Relaxed structures: P63/mmc Sr(0001) on Fm-3m KF(100)

7 cells of Sr(0001) on 8 of KF(100), with [1-100] along [011]; the film is strained by +0.8% and −0.3% in the plane and −0.1% along its normal. The learned potential PET-MAD placed the film on the substrate, for up to three pairs of terminations. DFT then relaxed up to 6 Å on each side of the interface, with the rest of the substrate held and the rest of the film rigid, and the same atoms of each slab alone.

The interface (F56K56Sr28), relaxed in r2SCAN+rVV10:
140
Lattice="-7.4622 0 0 -3.7311 -14.9244 0 0 0 43.2" pbc="T T F"
F -9.328 -13.06 6.831
F -5.597 -13.06 6.831
K -7.462 -11.194 6.809
K -3.731 -11.194 6.809
F -9.328 -9.329 6.831
F -5.597 -9.329 6.831
K -7.462 -7.463 6.809
K -3.731 -7.463 6.809
F -5.597 -5.598 6.831
F -1.866 -5.598 6.831
K -7.462 -3.731 6.809
K -3.731 -3.731 6.809
F -5.597 -1.867 6.831
F -1.866 -1.867 6.831
K -3.731 0 6.809
K 0 0 6.809
F -11.19 -14.919 9.443
F -7.459 -14.919 9.443
F -7.459 -11.188 9.443
F -3.727 -11.188 9.443
F -7.459 -7.457 9.443
F -3.727 -7.457 9.443
F -7.459 -3.726 9.443
F -3.728 -3.726 9.443
K -9.319 -13.051 9.455
K -5.588 -13.051 9.455
K -9.319 -9.32 9.455
K -5.588 -9.32 9.455
K -5.588 -5.589 9.455
K -1.857 -5.589 9.455
K -5.588 -1.858 9.455
K -1.857 -1.858 9.455
F -9.328 -13.059 12.099
F -5.597 -13.059 12.099
K -7.462 -11.193 12.099
K -3.731 -11.193 12.099
F -9.328 -9.328 12.099
F -5.597 -9.328 12.099
K -7.462 -7.462 12.099
K -3.731 -7.462 12.099
F -5.597 -5.597 12.099
F -1.866 -5.597 12.099
K -7.462 -3.731 12.099
K -3.731 -3.731 12.099
F -5.597 -1.866 12.099
F -1.866 -1.866 12.099
K -3.731 0 12.099
K 0 0 12.099
K -9.328 -13.059 14.737
K -5.597 -13.059 14.737
F -7.462 -11.193 14.737
F -3.731 -11.193 14.737
K -9.328 -9.328 14.737
K -5.597 -9.328 14.737
F -7.462 -7.462 14.737
F -3.731 -7.462 14.737
K -5.597 -5.597 14.737
K -1.866 -5.597 14.737
F -7.462 -3.731 14.737
F -3.731 -3.731 14.737
K -5.597 -1.866 14.737
K -1.866 -1.866 14.737
F -3.731 0 14.737
F 0 0 14.737
F -9.328 -13.059 17.375
F -5.597 -13.059 17.375
K -7.462 -11.193 17.375
K -3.731 -11.193 17.375
F -9.328 -9.328 17.375
F -5.597 -9.328 17.375
K -7.462 -7.462 17.375
K -3.731 -7.462 17.375
F -5.597 -5.597 17.375
F -1.866 -5.597 17.375
K -7.462 -3.731 17.375
K -3.731 -3.731 17.375
F -5.597 -1.866 17.375
F -1.866 -1.866 17.375
K -3.731 0 17.375
K 0 0 17.375
K -9.33 -13.056 20.045
K -5.598 -13.028 19.953
F -7.519 -11.202 20.031
F -3.676 -11.201 20.03
K -5.598 -9.322 19.954
F -7.519 -7.442 20.03
F -3.677 -7.442 20.029
K -5.597 -5.615 19.954
K -1.867 -5.586 20.048
K -5.598 -1.907 20.038
K -1.866 -1.813 20.037
K -9.329 -9.322 20.072
F -7.509 -3.683 20.07
F -3.686 -3.682 20.067
F -7.416 -0.036 20.066
F -3.779 -0.036 20.066
F -5.597 -13.093 22.4
F -5.595 -9.318 22.401
F -5.594 -5.546 22.403
K -7.461 -14.862 22.754
K -3.737 -14.867 22.758
K -7.377 -11.182 22.768
K -3.817 -11.183 22.769
K -7.377 -7.452 22.769
K -3.816 -7.451 22.771
K -7.448 -3.772 22.767
K -3.745 -3.762 22.763
F -9.33 -13.108 23.247
F -9.328 -9.312 23.227
F -1.87 -5.504 23.252
F -5.601 -2.016 23.301
F -1.872 -1.667 23.32
Sr -9.335 -9.287 25.742
Sr -9.337 -13.356 25.777
Sr -1.874 -5.216 25.78
Sr -5.613 -2.624 25.813
Sr -1.882 -1.01 25.815
Sr -5.613 -11.453 26.486
Sr -5.62 -7.056 26.485
Sr -3.159 -2.929 29.405
Sr -6.886 -0.66 29.401
Sr -6.877 -13.631 29.569
Sr -3.006 -11.361 29.555
Sr -3.006 -7.156 29.551
Sr -6.881 -4.874 29.57
Sr -6.821 -9.25 29.687
Sr -9.368 -13.523 33.088
Sr -5.637 -11.391 33.088
Sr -9.368 -9.259 33.088
Sr -5.637 -7.127 33.088
Sr -1.906 -4.995 33.088
Sr -5.637 -2.863 33.088
Sr -1.906 -0.731 33.088
Sr -6.897 -13.513 36.535
Sr -3.166 -11.38 36.535
Sr -6.897 -9.249 36.535
Sr -3.166 -7.116 36.535
Sr -6.897 -4.984 36.535
Sr -3.166 -2.852 36.535
Sr -6.897 -0.72 36.535

The strained slab of P63/mmc Sr(0001) alone (Sr28), relaxed in r2SCAN+rVV10:
28
Lattice="-7.4622 0 0 -3.7311 -14.9244 0 0 0 24" pbc="T T F"
Sr -9.327 -13.516 6.798
Sr -5.596 -11.384 6.798
Sr -9.327 -9.252 6.798
Sr -5.596 -7.12 6.798
Sr -1.865 -4.988 6.798
Sr -5.596 -2.856 6.798
Sr -1.865 -0.724 6.798
Sr -6.864 -13.519 10.244
Sr -3.133 -11.386 10.244
Sr -6.864 -9.254 10.244
Sr -3.133 -7.122 10.244
Sr -6.864 -4.99 10.244
Sr -3.133 -2.858 10.244
Sr -6.864 -0.726 10.244
Sr -9.312 -13.527 13.754
Sr -5.581 -11.395 13.754
Sr -9.312 -9.263 13.754
Sr -5.581 -7.131 13.754
Sr -1.85 -4.999 13.754
Sr -5.581 -2.867 13.754
Sr -1.85 -0.735 13.754
Sr -6.841 -13.517 17.201
Sr -3.11 -11.384 17.201
Sr -6.841 -9.252 17.201
Sr -3.11 -7.12 17.201
Sr -6.841 -4.988 17.201
Sr -3.11 -2.856 17.201
Sr -6.841 -0.724 17.201
